Relaxed structures from a DFT study of Al(N(CH3)2)2(acac) adsorbed on Al/Sc-terminated Al3Sc(111)

They can include metastable forms and reference structures, such as a clean host or a free molecule. Learned potentials proposed many of the starting structures, and made any amorphous part.

A slab (Al85C9H19N2O2Sc28), relaxed in rev-vdW-DF2 with the first 56 atoms held:
145
Lattice="15.3199 0 0 -7.66 13.2674 0 0 0 27.5" pbc="T T F"
Sc 0 0 6
Al 7.66 0 6
Al 2.736 0.948 6
Al 10.396 0.948 6
Sc 5.471 1.895 6
Al 13.131 1.895 6
Al 0.547 2.843 6
Al 8.207 2.843 6
Al 3.283 3.791 6
Sc 10.943 3.791 6
Al -1.641 4.738 6
Al 6.019 4.738 6
Sc 1.094 5.686 6
Al 8.754 5.686 6
Al -3.83 6.634 6
Al 3.83 6.634 6
Al -1.094 7.581 6
Sc 6.566 7.581 6
Al 1.641 8.529 6
Al 9.301 8.529 6
Sc -3.283 9.477 6
Al 4.377 9.477 6
Al -0.547 10.424 6
Al 7.113 10.424 6
Al -5.471 11.372 6
Sc 2.189 11.372 6
Al -2.736 12.32 6
Al 4.924 12.32 6
Al 6.019 0.316 8.364
Al 13.678 0.316 8.364
Al 1.094 1.264 8.364
Sc 8.754 1.264 8.364
Al 3.83 2.211 8.364
Al 11.49 2.211 8.364
Sc -1.094 3.159 8.364
Al 6.566 3.159 8.364
Al 1.641 4.107 8.364
Al 9.301 4.107 8.364
Sc 4.377 5.054 8.364
Al 12.037 5.054 8.364
Al -0.547 6.002 8.364
Al 7.113 6.002 8.364
Al 2.189 6.95 8.364
Sc 9.848 6.95 8.364
Al -2.736 7.897 8.364
Al 4.924 7.897 8.364
Sc 0 8.845 8.364
Al 7.66 8.845 8.364
Al -4.924 9.793 8.364
Al 2.736 9.793 8.364
Al -2.189 10.74 8.364
Sc 5.471 10.74 8.364
Al 0.547 11.688 8.364
Al 8.207 11.688 8.364
Sc -4.377 12.636 8.364
Al 3.283 12.636 8.364
Sc 2.184 2.53 10.721
Sc 7.656 4.423 10.711
Sc -2.179 6.337 10.712
Sc 3.285 8.198 10.703
Sc 8.755 10.105 10.715
Sc -1.109 12.002 10.706
Al 6.572 11.988 10.748
Al 4.346 0.612 10.776
Sc 12.025 0.629 10.831
Al -0.548 1.602 10.755
Al 7.149 1.568 10.786
Al 9.844 2.557 10.782
Al 4.91 3.497 10.773
Al 12.585 3.5 10.782
Al -0.027 4.394 10.781
Al 2.771 5.359 10.777
Al 10.401 5.386 10.799
Al 5.45 6.286 10.771
Al 0.543 7.304 10.779
Al 8.244 7.26 10.765
Al -4.398 8.194 10.777
Al -1.601 9.164 10.78
Al 6.009 9.183 10.775
Al 1.091 10.096 10.792
Al 3.839 11.037 10.778
Al -3.846 11.085 10.775
Al -5.992 12.947 10.784
Al 1.617 12.954 10.784
Sc 5.441 1.893 13.065
Al 13.244 2.018 13.08
Sc 1.112 5.699 13.06
Sc 6.573 7.564 13.053
Sc -3.284 9.491 13.065
Sc 7.638 13.266 13.096
Al 10.214 0.999 13.194
Al 8.157 2.824 13.159
Al -1.579 4.766 13.175
Al 8.753 5.76 13.154
Al -3.846 6.696 13.198
Al 1.633 8.522 13.237
Al 4.407 9.414 13.184
Al -0.551 10.4 13.24
Al 7.103 10.402 13.209
Sc 2.228 11.363 13.164
Al 4.902 12.206 13.193
Al -0.047 13.259 13.192
Al 2.726 0.925 13.256
Al 0.556 2.858 13.274
Al 3.288 3.81 13.268
Al 5.999 4.734 13.267
Al 3.841 6.612 13.263
Al -1.072 7.614 13.264
Al 9.304 8.531 13.262
Al -5.472 11.388 13.27
Al -2.766 12.325 13.252
Sc 10.948 3.834 13.351
O 10.704 0.657 14.981
C 3.59 12.559 15.02
H 1.628 11.51 15.297
C 4.981 12.513 15.556
N 10.946 3.627 15.673
H 5.388 11.503 15.667
C 2.634 11.653 15.777
H 0.18 0.707 15.907
H 8.811 3.55 15.871
H -2.3 4.097 15.958
H 9.51 5.186 15.992
H 3.079 10.665 15.955
C 13.409 0.269 16.082
H 11.916 5.498 16.075
O 12.984 1.518 16.249
Al 11.226 1.832 16.269
C 9.668 4.125 16.255
C 12.034 4.427 16.312
H 7.488 12.265 16.348
C 14.832 0.039 16.491
H 2.391 12.117 16.747
H 8.544 1.137 16.969
H 9.679 4.04 17.358
H 12.002 4.324 17.416
H 14.977 0.325 17.544
N 10.46 1.377 17.832
C 9.032 1.165 17.959
H 8.805 0.201 18.463
H 8.532 1.959 18.553
H 12.221 1.504 18.985
C 11.138 1.357 19.113
H 10.991 0.389 19.636
H 10.769 2.148 19.8

A slab (Al85C9H19N2O2Sc28), relaxed in rev-vdW-DF2 with the first 56 atoms held:
145
Lattice="15.3199 0 0 -7.66 13.2674 0 0 0 27.5" pbc="T T F"
Sc 0 0 6
Al 7.66 0 6
Al 2.736 0.948 6
Al 10.396 0.948 6
Sc 5.471 1.895 6
Al 13.131 1.895 6
Al 0.547 2.843 6
Al 8.207 2.843 6
Al 3.283 3.791 6
Sc 10.943 3.791 6
Al -1.641 4.738 6
Al 6.019 4.738 6
Sc 1.094 5.686 6
Al 8.754 5.686 6
Al -3.83 6.634 6
Al 3.83 6.634 6
Al -1.094 7.581 6
Sc 6.566 7.581 6
Al 1.641 8.529 6
Al 9.301 8.529 6
Sc -3.283 9.477 6
Al 4.377 9.477 6
Al -0.547 10.424 6
Al 7.113 10.424 6
Al -5.471 11.372 6
Sc 2.189 11.372 6
Al -2.736 12.32 6
Al 4.924 12.32 6
Al 6.019 0.316 8.364
Al 13.678 0.316 8.364
Al 1.094 1.264 8.364
Sc 8.754 1.264 8.364
Al 3.83 2.211 8.364
Al 11.49 2.211 8.364
Sc -1.094 3.159 8.364
Al 6.566 3.159 8.364
Al 1.641 4.107 8.364
Al 9.301 4.107 8.364
Sc 4.377 5.054 8.364
Al 12.037 5.054 8.364
Al -0.547 6.002 8.364
Al 7.113 6.002 8.364
Al 2.189 6.95 8.364
Sc 9.848 6.95 8.364
Al -2.736 7.897 8.364
Al 4.924 7.897 8.364
Sc 0 8.845 8.364
Al 7.66 8.845 8.364
Al -4.924 9.793 8.364
Al 2.736 9.793 8.364
Al -2.189 10.74 8.364
Sc 5.471 10.74 8.364
Al 0.547 11.688 8.364
Al 8.207 11.688 8.364
Sc -4.377 12.636 8.364
Al 3.283 12.636 8.364
Sc 2.202 2.54 10.704
Al 12.595 3.492 10.736
Sc 7.665 4.423 10.712
Sc -2.184 6.323 10.71
Sc 3.287 8.212 10.71
Sc 8.763 10.104 10.706
Sc -1.105 12.005 10.72
Al 4.35 0.611 10.782
Al -0.531 1.586 10.766
Al 7.155 1.576 10.781
Al 9.83 2.521 10.767
Al 4.922 3.506 10.77
Al -0.018 4.4 10.783
Al 2.78 5.37 10.772
Al 10.393 5.402 10.765
Al 5.459 6.293 10.775
Al 0.538 7.295 10.764
Al 8.247 7.256 10.773
Al -4.393 8.191 10.776
Al -1.61 9.154 10.773
Al 6.015 9.196 10.779
Al 1.074 10.09 10.782
Al 3.813 11.043 10.766
Al -3.846 11.092 10.776
Al 6.564 11.985 10.794
Al 1.625 12.938 10.775
Al -6.002 12.959 10.792
Sc 12.022 0.63 10.915
Sc 5.46 1.908 13.059
Al 13.278 1.988 13.139
Sc 10.974 3.807 13.072
Sc 1.116 5.704 13.053
Sc 6.588 7.564 13.059
Al 4.42 9.437 13.146
Sc -3.288 9.475 13.063
Sc -0.004 0.039 13.172
Al 7.627 0.035 13.162
Al 2.755 0.95 13.231
Al 0.604 2.903 13.2
Al 8.2 2.868 13.206
Al -1.602 4.769 13.21
Al 8.783 5.711 13.24
Al -3.834 6.645 13.25
Al 1.586 8.494 13.16
Al -0.585 10.369 13.184
Al 7.152 10.396 13.19
Al -5.439 11.388 13.235
Al 10.231 0.983 13.322
Al 3.308 3.821 13.259
Al 6.015 4.74 13.261
Al 3.854 6.62 13.262
Al -1.09 7.588 13.264
Al 9.316 8.512 13.254
Sc 2.154 11.328 13.262
Al 4.976 12.128 13.256
Al -2.759 12.333 13.268
C 13.617 0.529 15.107
O 5.076 12.629 15.11
O 10.666 1.079 15.322
H 10.286 3.787 15.331
H 7.896 12.711 15.3
C 12.971 1.767 15.541
C 11.63 2.073 15.547
N 2.313 11.446 15.605
C 14.912 0.207 15.818
H 13.65 2.57 15.84
H 3.734 9.862 15.864
H 0.672 12.8 15.887
H 0.195 1.109 15.986
C 11.082 3.381 16.007
H 2.032 9.363 16.017
H 0.246 11.078 16.04
H 11.872 4.132 16.132
Al 3.555 12.781 16.094
C 2.747 10.173 16.243
C 1.028 11.826 16.259
H 7.044 12.996 16.79
H 10.547 3.257 16.964
H 2.805 10.285 17.344
H 1.148 11.885 17.359
H 5.391 11.509 17.912
N 3.867 12.971 17.851
H 10.03 1.163 18.144
C 4.874 12.221 18.575
C 10.822 0.64 18.703
H 5.646 12.883 19.021
H 11.5 1.411 19.127
H 4.435 11.635 19.409
H 10.336 0.133 19.562

A slab (Al85C9H19N2O2Sc28), relaxed in rev-vdW-DF2 with the first 56 atoms held:
145
Lattice="15.3199 0 0 -7.66 13.2674 0 0 0 27.5" pbc="T T F"
Sc 0 0 6
Al 7.66 0 6
Al 2.736 0.948 6
Al 10.396 0.948 6
Sc 5.471 1.895 6
Al 13.131 1.895 6
Al 0.547 2.843 6
Al 8.207 2.843 6
Al 3.283 3.791 6
Sc 10.943 3.791 6
Al -1.641 4.738 6
Al 6.019 4.738 6
Sc 1.094 5.686 6
Al 8.754 5.686 6
Al -3.83 6.634 6
Al 3.83 6.634 6
Al -1.094 7.581 6
Sc 6.566 7.581 6
Al 1.641 8.529 6
Al 9.301 8.529 6
Sc -3.283 9.477 6
Al 4.377 9.477 6
Al -0.547 10.424 6
Al 7.113 10.424 6
Al -5.471 11.372 6
Sc 2.189 11.372 6
Al -2.736 12.32 6
Al 4.924 12.32 6
Al 6.019 0.316 8.364
Al 13.678 0.316 8.364
Al 1.094 1.264 8.364
Sc 8.754 1.264 8.364
Al 3.83 2.211 8.364
Al 11.49 2.211 8.364
Sc -1.094 3.159 8.364
Al 6.566 3.159 8.364
Al 1.641 4.107 8.364
Al 9.301 4.107 8.364
Sc 4.377 5.054 8.364
Al 12.037 5.054 8.364
Al -0.547 6.002 8.364
Al 7.113 6.002 8.364
Al 2.189 6.95 8.364
Sc 9.848 6.95 8.364
Al -2.736 7.897 8.364
Al 4.924 7.897 8.364
Sc 0 8.845 8.364
Al 7.66 8.845 8.364
Al -4.924 9.793 8.364
Al 2.736 9.793 8.364
Al -2.189 10.74 8.364
Sc 5.471 10.74 8.364
Al 0.547 11.688 8.364
Al 8.207 11.688 8.364
Sc -4.377 12.636 8.364
Al 3.283 12.636 8.364
Sc 2.203 2.54 10.703
Al 12.594 3.491 10.737
Sc 7.665 4.423 10.712
Sc -2.185 6.322 10.711
Sc 3.287 8.213 10.71
Sc 8.764 10.103 10.706
Sc -1.106 12.005 10.719
Al 4.35 0.611 10.782
Al -0.532 1.587 10.766
Al 7.155 1.575 10.782
Al 9.83 2.521 10.767
Al 4.922 3.506 10.771
Al -0.018 4.401 10.782
Al 2.78 5.37 10.772
Al 10.393 5.401 10.766
Al 5.459 6.293 10.775
Al 0.538 7.295 10.764
Al 8.247 7.255 10.772
Al -4.393 8.191 10.776
Al -1.611 9.153 10.773
Al 6.016 9.196 10.778
Al 1.073 10.09 10.782
Al 3.813 11.044 10.764
Al -3.846 11.092 10.777
Al 6.565 11.985 10.794
Al 1.624 12.938 10.776
Al -6.002 12.958 10.792
Sc 12.021 0.63 10.914
Sc 5.46 1.907 13.06
Al 13.28 1.983 13.137
Sc 10.973 3.803 13.076
Sc 1.116 5.704 13.053
Sc 6.589 7.564 13.059
Al 4.425 9.438 13.141
Sc -3.289 9.475 13.063
Sc -0.003 0.042 13.171
Al 7.626 0.03 13.167
Al 2.755 0.95 13.229
Al 0.605 2.905 13.196
Al 8.198 2.866 13.203
Al -1.603 4.767 13.212
Al 8.783 5.711 13.238
Al 1.585 8.493 13.16
Al -0.585 10.369 13.184
Al 7.154 10.398 13.193
Al -5.44 11.389 13.238
Al 10.226 0.979 13.323
Al 3.308 3.822 13.259
Al 6.015 4.74 13.262
Al -3.834 6.643 13.252
Al 3.854 6.621 13.263
Al -1.091 7.587 13.264
Al 9.316 8.511 13.254
Sc 2.156 11.325 13.262
Al 4.975 12.129 13.251
Al -2.76 12.332 13.268
C 13.609 0.559 15.098
O 5.081 12.648 15.101
O 10.651 1.07 15.33
H 10.247 3.777 15.334
H 7.891 12.75 15.308
C 12.947 1.788 15.54
C 11.602 2.074 15.558
N 2.338 11.424 15.604
C 14.904 0.249 15.816
H 13.616 2.599 15.839
H 3.795 9.87 15.849
H 0.671 12.741 15.9
H 0.183 1.155 15.974
C 11.039 3.375 16.018
H 2.106 9.332 16.005
H 0.283 11.009 16.049
Al 3.563 12.776 16.093
H 11.821 4.132 16.155
C 2.803 10.157 16.232
C 1.049 11.774 16.266
H 7.035 13.05 16.794
H 10.494 3.241 16.968
H 2.864 10.264 17.333
H 1.175 11.83 17.366
N 3.883 12.957 17.849
H 5.439 11.527 17.885
H 10.013 1.109 18.168
C 4.907 12.218 18.559
C 10.814 0.592 18.718
H 5.665 12.89 19.016
H 11.474 1.369 19.16
H 4.483 11.609 19.385
H 10.338 0.056 19.565

A slab (Al85C9H19N2O2Sc28), relaxed in rev-vdW-DF2 with the first 56 atoms held:
145
Lattice="15.3199 0 0 -7.66 13.2674 0 0 0 27.5" pbc="T T F"
Sc 0 0 6
Al 7.66 0 6
Al 2.736 0.948 6
Al 10.396 0.948 6
Sc 5.471 1.895 6
Al 13.131 1.895 6
Al 0.547 2.843 6
Al 8.207 2.843 6
Al 3.283 3.791 6
Sc 10.943 3.791 6
Al -1.641 4.738 6
Al 6.019 4.738 6
Sc 1.094 5.686 6
Al 8.754 5.686 6
Al -3.83 6.634 6
Al 3.83 6.634 6
Al -1.094 7.581 6
Sc 6.566 7.581 6
Al 1.641 8.529 6
Al 9.301 8.529 6
Sc -3.283 9.477 6
Al 4.377 9.477 6
Al -0.547 10.424 6
Al 7.113 10.424 6
Al -5.471 11.372 6
Sc 2.189 11.372 6
Al -2.736 12.32 6
Al 4.924 12.32 6
Al 6.019 0.316 8.364
Al 13.678 0.316 8.364
Al 1.094 1.264 8.364
Sc 8.754 1.264 8.364
Al 3.83 2.211 8.364
Al 11.49 2.211 8.364
Sc -1.094 3.159 8.364
Al 6.566 3.159 8.364
Al 1.641 4.107 8.364
Al 9.301 4.107 8.364
Sc 4.377 5.054 8.364
Al 12.037 5.054 8.364
Al -0.547 6.002 8.364
Al 7.113 6.002 8.364
Al 2.189 6.95 8.364
Sc 9.848 6.95 8.364
Al -2.736 7.897 8.364
Al 4.924 7.897 8.364
Sc 0 8.845 8.364
Al 7.66 8.845 8.364
Al -4.924 9.793 8.364
Al 2.736 9.793 8.364
Al -2.189 10.74 8.364
Sc 5.471 10.74 8.364
Al 0.547 11.688 8.364
Al 8.207 11.688 8.364
Sc -4.377 12.636 8.364
Al 3.283 12.636 8.364
Sc 12.042 0.639 10.73
Sc 2.197 2.522 10.727
Al 9.849 2.517 10.738
Al 12.647 3.467 10.745
Al 2.764 5.375 10.75
Al 10.392 5.391 10.742
Sc -2.192 6.317 10.732
Al 5.457 6.316 10.74
Al 8.227 7.262 10.742
Sc 3.281 8.217 10.729
Al 5.998 9.211 10.738
Sc 8.745 10.097 10.724
Sc -1.096 12.01 10.728
Al 1.644 12.976 10.745
Al 4.358 0.608 10.768
Al -0.55 1.605 10.775
Al 7.132 1.587 10.803
Al 4.93 3.49 10.8
Al -0.012 4.403 10.769
Al 0.532 7.299 10.772
Al -4.402 8.185 10.777
Al -1.61 9.153 10.781
Al 1.072 10.087 10.771
Al -3.85 11.075 10.769
Al 3.862 11.055 10.769
Al 6.545 11.987 10.775
Al -5.986 12.933 10.774
Sc 7.66 4.426 11.015
Sc 10.999 3.791 12.988
Sc 1.097 5.693 13.043
Sc 6.555 7.63 12.986
Sc 2.188 11.375 13.042
Al 3.267 3.822 13.113
Sc -3.29 9.462 13.061
Al 0.033 13.262 13.112
Sc 7.656 13.263 13.065
Al 2.706 0.856 13.173
Al 10.432 0.945 13.214
Sc 5.459 1.877 13.202
Al 11.47 6.619 13.206
Al 3.818 6.669 13.217
Al 9.289 8.5 13.198
Al -2.824 12.27 13.169
Al 13.172 1.92 13.264
Al 0.548 2.851 13.265
Al -1.613 4.717 13.259
Al -1.082 7.596 13.275
Al 1.622 8.538 13.271
Al 4.385 9.522 13.259
Al -0.545 10.41 13.263
Al 7.08 10.442 13.251
Al -5.486 11.353 13.266
Al 4.924 12.309 13.268
Al 8.39 2.736 13.37
Al 5.878 4.894 13.376
Al 8.783 5.715 13.604
O 7.869 2.598 15.248
O 5.827 4.358 15.263
C 6.874 1.539 15.362
C 4.932 3.219 15.382
C 5.543 1.963 15.606
N 8.572 5.513 15.66
H 8.368 0.026 15.8
H 3.21 4.47 15.806
H 4.863 1.173 15.941
H 10.307 4.289 15.921
H 7.025 6.979 15.852
H 2.963 2.732 16.12
H 10.6 6.039 16.11
H 8.681 7.612 16.078
H -0.974 12.792 16.116
C 7.39 0.37 16.166
C 3.693 3.553 16.175
Al 7.383 4.09 16.157
C 9.881 5.229 16.313
C 8.02 6.753 16.276
H 7.507 0.665 17.224
H 3.959 3.713 17.235
H 9.757 5.128 17.406
H 7.913 6.632 17.369
N 7.232 3.887 17.931
H 8.854 2.539 18.087
H 5.625 5.243 18.14
C 8.116 3.053 18.723
C 6.27 4.595 18.753
H 7.559 2.273 19.283
H 5.609 3.898 19.31
H 8.68 3.645 19.475
H 6.766 5.238 19.509
